Relaxed structures: Fm-3m NaCl(100) on I4/mmm RbAgO(110)

8 cells of NaCl(100) on 3 of RbAgO(110), with [011] along [1-1-1]; the film is strained by +3.6% and −4.9% in the plane and +0.6% along its normal. The learned potential PET-MAD placed the film on the substrate, for up to three pairs of terminations. DFT then relaxed up to 6 Å on each side of the interface, with the rest of the substrate held and the rest of the film rigid, and the same atoms of each slab alone.

The interface (36 Ag, 56 Cl, 56 Na, 36 O and 36 Rb atoms), relaxed in r2SCAN+rVV10:
220
Lattice="-2.8728 7.0481 0 -14.3641 -7.0481 0 0 0 51.84" pbc="T T F"
Rb -14.361 -4.753 6.563
Rb -11.485 -2.295 6.564
Rb -5.739 -2.295 6.564
Rb -11.488 2.295 6.563
Rb -5.743 2.295 6.563
Rb -2.866 4.753 6.564
O -11.49 -4.995 6.896
O -14.357 -2.053 6.892
O -8.611 -2.053 6.892
Ag -14.361 0 6.87
Ag -8.615 0 6.87
Ag -2.87 0 6.87
O -8.617 2.053 6.896
O -2.871 2.053 6.896
O -5.738 4.995 6.892
Ag -11.49 -4.977 8.94
Ag -14.359 -2.065 8.938
Ag -8.613 -2.065 8.938
Ag -8.617 2.071 8.94
Ag -2.871 2.071 8.94
Ag -5.741 4.983 8.938
O -11.491 -5.002 10.986
O -14.364 -2.046 10.986
O -8.619 -2.046 10.986
Ag -14.364 0 10.996
Ag -8.619 0 10.996
Ag -2.873 0 10.996
O -8.619 2.046 10.986
O -2.873 2.046 10.986
O -5.746 5.002 10.986
Rb -14.364 -4.84 11.149
Rb -11.491 -2.209 11.149
Rb -5.746 -2.209 11.149
Rb -11.491 2.209 11.149
Rb -5.746 2.209 11.149
Rb -2.873 4.84 11.149
Rb -11.491 -4.84 13.78
Rb -14.364 -2.209 13.78
Rb -8.619 -2.209 13.78
Rb -8.619 2.209 13.78
Rb -2.873 2.209 13.78
Rb -5.746 4.84 13.78
O -14.364 -5.002 13.943
O -11.491 -2.046 13.943
O -5.746 -2.046 13.943
Ag -11.491 0 13.933
Ag -5.746 0 13.933
Ag 0 0 13.933
O -11.491 2.046 13.943
O -5.746 2.046 13.943
O -2.873 5.002 13.943
Ag -14.364 -4.993 15.988
Ag -11.491 -2.055 15.988
Ag -5.746 -2.055 15.988
Ag -11.491 2.055 15.988
Ag -5.746 2.055 15.988
Ag -2.873 4.993 15.988
O -14.364 -5.002 18.034
O -11.491 -2.046 18.034
O -5.746 -2.046 18.034
Ag -11.491 0 18.044
Ag -5.746 0 18.044
Ag 0 0 18.044
O -11.491 2.046 18.034
O -5.746 2.046 18.034
O -2.873 5.002 18.034
Rb -11.491 -4.84 18.197
Rb -14.364 -2.209 18.197
Rb -8.619 -2.209 18.197
Rb -8.619 2.209 18.197
Rb -2.873 2.209 18.197
Rb -5.746 4.84 18.197
Rb -14.364 -4.84 20.828
Rb -11.491 -2.209 20.828
Rb -5.746 -2.209 20.828
Rb -11.491 2.209 20.828
Rb -5.746 2.209 20.828
Rb -2.873 4.84 20.828
Ag -2.868 0.012 20.935
O -2.87 2.058 20.948
O -5.741 5.013 20.943
O -11.495 -5.023 20.962
O -8.623 -2.052 20.967
Ag -14.363 -0.02 21.029
Ag -8.623 -0.007 20.979
O -8.62 2.04 21.009
O -14.359 -2.062 21.126
Ag -11.524 -4.971 23.009
Ag -8.591 -2.099 23.016
Ag -2.904 2.084 22.991
Ag -5.757 5.035 22.987
Ag -8.582 2.006 23.063
Ag -14.365 -2.009 23.18
O -11.566 -4.925 25.043
Ag -2.907 0.061 25.049
O -2.923 2.106 25.031
O -5.759 5.075 25.019
O -8.572 -2.132 25.054
Ag -8.558 -0.082 25.109
Ag -14.414 0.091 25.14
O -8.543 1.963 25.11
Rb -14.452 -4.763 25.235
Rb -11.449 -2.251 25.221
Rb -2.921 4.846 25.192
O -14.383 -1.965 25.266
Rb -11.456 2.219 25.347
Rb -5.718 -2.38 25.421
Rb -5.72 2.348 25.35
Na -14.449 -1.803 27.615
Na -2.335 -0.134 28.223
Cl -4.891 0.744 28.339
Cl -1.138 2.551 28.328
Cl -2.639 6.057 28.265
Cl -11.983 -2.656 28.417
Cl -13.277 0.89 28.367
Na -7.449 1.606 28.434
Cl -9.879 2.635 28.432
Cl -6.288 4.203 28.368
Na -12.938 -5.371 28.503
Na -3.696 3.35 28.541
Na -9.49 -3.514 28.623
Cl -8.378 -0.976 28.553
Na -10.844 -0.052 28.643
Na -5.877 -1.837 28.739
Cl -2.284 -0.091 31.133
Cl -13.043 -5.374 31.23
Cl -14.506 -1.837 31.239
Na -13.428 0.744 31.228
Na -4.79 0.807 31.241
Cl -7.316 1.683 31.236
Na -1.168 2.599 31.186
Cl -3.709 3.425 31.239
Na -6.214 4.316 31.233
Na -2.628 6.088 31.171
Cl -9.487 -3.601 31.305
Na -12.024 -2.718 31.253
Na -8.385 -0.957 31.318
Cl -10.894 -0.069 31.313
Na -9.839 2.561 31.284
Cl -5.858 -1.844 31.351
Na -13.055 -5.368 34.05
Na -9.464 -3.606 34.05
Cl -11.978 -2.725 34.05
Na -14.492 -1.844 34.05
Na -5.873 -1.844 34.05
Cl -8.387 -0.963 34.05
Na -10.901 -0.082 34.05
Na -2.282 -0.082 34.05
Cl -13.415 0.799 34.05
Cl -4.796 0.799 34.05
Na -7.31 1.68 34.05
Cl -9.824 2.561 34.05
Cl -1.205 2.561 34.05
Na -3.719 3.442 34.05
Cl -6.232 4.323 34.05
Cl -2.641 6.085 34.05
Cl -13.055 -5.368 36.842
Cl -9.464 -3.606 36.842
Na -11.978 -2.725 36.842
Cl -14.492 -1.844 36.842
Cl -5.873 -1.844 36.842
Na -8.387 -0.963 36.842
Cl -10.901 -0.082 36.842
Cl -2.282 -0.082 36.842
Na -13.415 0.799 36.842
Na -4.796 0.799 36.842
Cl -7.31 1.68 36.842
Na -9.824 2.561 36.842
Na -1.205 2.561 36.842
Cl -3.719 3.442 36.842
Na -6.232 4.323 36.842
Na -2.641 6.085 36.842
Na -13.055 -5.368 39.634
Na -9.464 -3.606 39.634
Cl -11.978 -2.725 39.634
Na -14.492 -1.844 39.634
Na -5.873 -1.844 39.634
Cl -8.387 -0.963 39.634
Na -10.901 -0.082 39.634
Na -2.282 -0.082 39.634
Cl -13.415 0.799 39.634
Cl -4.796 0.799 39.634
Na -7.31 1.68 39.634
Cl -9.824 2.561 39.634
Cl -1.205 2.561 39.634
Na -3.719 3.442 39.634
Cl -6.232 4.323 39.634
Cl -2.641 6.085 39.634
Cl -13.052 -5.372 42.411
Cl -9.461 -3.61 42.411
Na -11.968 -2.718 42.442
Cl -14.489 -1.848 42.411
Cl -5.87 -1.848 42.411
Na -8.377 -0.956 42.442
Cl -10.898 -0.086 42.411
Cl -2.279 -0.086 42.411
Na -13.404 0.806 42.442
Na -4.786 0.806 42.442
Cl -7.306 1.676 42.411
Na -9.813 2.568 42.442
Na -1.195 2.568 42.442
Cl -3.716 3.438 42.411
Na -6.222 4.33 42.442
Na -2.631 6.093 42.442
Na -13.052 -5.368 45.157
Na -9.461 -3.606 45.157
Na -14.488 -1.843 45.157
Na -5.87 -1.844 45.157
Na -10.897 -0.081 45.157
Na -2.279 -0.082 45.157
Na -7.306 1.681 45.157
Na -3.715 3.443 45.157
Cl -11.976 -2.727 45.268
Cl -8.384 -0.965 45.268
Cl -13.412 0.797 45.268
Cl -4.794 0.797 45.268
Cl -9.821 2.559 45.268
Cl -1.203 2.559 45.268
Cl -6.23 4.321 45.268
Cl -2.639 6.083 45.268

The strained slab of Fm-3m NaCl(100) alone (56 Cl and 56 Na atoms), relaxed in r2SCAN+rVV10:
112
Lattice="-2.8728 7.0481 0 -14.3641 -7.0481 0 0 0 30.24" pbc="T T F"
Cl -11.977 -2.726 6.703
Cl -8.387 -0.963 6.697
Cl -13.414 0.798 6.699
Cl -4.797 0.798 6.701
Cl -9.824 2.559 6.701
Cl -1.205 2.56 6.699
Cl -6.232 4.323 6.7
Cl -2.64 6.083 6.702
Na -13.056 -5.372 6.816
Na -9.458 -3.599 6.814
Na -14.487 -1.844 6.812
Na -5.873 -1.841 6.814
Na -10.904 -0.088 6.812
Na -2.282 -0.082 6.809
Na -7.309 1.681 6.812
Na -3.716 3.441 6.813
Cl -13.057 -5.368 9.55
Na -11.98 -2.728 9.516
Cl -14.493 -1.843 9.549
Cl -5.876 -1.846 9.55
Na -8.386 -0.965 9.509
Na -13.415 0.796 9.506
Na -4.802 0.79 9.516
Cl -7.312 1.679 9.548
Na -9.825 2.552 9.512
Na -1.205 2.563 9.508
Na -6.235 4.32 9.508
Na -2.643 6.079 9.515
Cl -9.466 -3.607 9.551
Cl -10.902 -0.084 9.551
Cl -2.285 -0.083 9.551
Cl -3.72 3.441 9.552
Na -13.058 -5.366 12.325
Na -9.467 -3.604 12.325
Cl -11.98 -2.723 12.325
Na -14.494 -1.842 12.325
Na -5.876 -1.842 12.325
Cl -8.389 -0.961 12.325
Na -10.903 -0.08 12.325
Na -2.284 -0.08 12.325
Cl -13.417 0.801 12.325
Cl -4.798 0.801 12.325
Na -7.312 1.682 12.325
Cl -9.826 2.563 12.325
Cl -1.207 2.563 12.325
Na -3.721 3.444 12.325
Cl -6.235 4.325 12.325
Cl -2.644 6.087 12.325
Cl -13.058 -5.366 15.117
Cl -9.467 -3.604 15.117
Na -11.98 -2.723 15.117
Cl -14.494 -1.842 15.117
Cl -5.876 -1.842 15.117
Na -8.389 -0.961 15.117
Cl -10.903 -0.08 15.117
Cl -2.284 -0.08 15.117
Na -13.417 0.801 15.117
Na -4.798 0.801 15.117
Cl -7.312 1.682 15.117
Na -9.826 2.563 15.117
Na -1.207 2.563 15.117
Cl -3.721 3.444 15.117
Na -6.235 4.325 15.117
Na -2.644 6.087 15.117
Na -13.058 -5.366 17.909
Na -9.467 -3.604 17.909
Cl -11.98 -2.723 17.909
Na -14.494 -1.842 17.909
Na -5.876 -1.842 17.909
Cl -8.389 -0.961 17.909
Na -10.903 -0.08 17.909
Na -2.284 -0.08 17.909
Cl -13.417 0.801 17.909
Cl -4.798 0.801 17.909
Na -7.312 1.682 17.909
Cl -9.826 2.563 17.909
Cl -1.207 2.563 17.909
Na -3.721 3.444 17.909
Cl -6.235 4.325 17.909
Cl -2.644 6.087 17.909
Cl -13.054 -5.37 20.686
Cl -9.463 -3.608 20.686
Na -11.97 -2.716 20.717
Cl -14.491 -1.846 20.686
Cl -5.872 -1.846 20.686
Na -8.379 -0.954 20.717
Cl -10.9 -0.084 20.686
Cl -2.281 -0.083 20.686
Na -13.406 0.808 20.717
Na -4.788 0.808 20.717
Cl -7.309 1.678 20.686
Na -9.815 2.571 20.717
Na -1.197 2.571 20.717
Cl -3.718 3.441 20.686
Na -6.224 4.332 20.717
Na -2.633 6.095 20.717
Na -13.054 -5.365 23.432
Na -9.463 -3.603 23.432
Na -14.491 -1.841 23.432
Na -5.872 -1.841 23.432
Na -10.899 -0.079 23.432
Na -2.281 -0.079 23.432
Na -7.308 1.683 23.432
Na -3.717 3.445 23.432
Cl -11.978 -2.725 23.543
Cl -8.387 -0.963 23.543
Cl -13.414 0.799 23.543
Cl -4.796 0.799 23.543
Cl -9.823 2.561 23.543
Cl -1.205 2.561 23.543
Cl -6.232 4.323 23.543
Cl -2.641 6.085 23.543
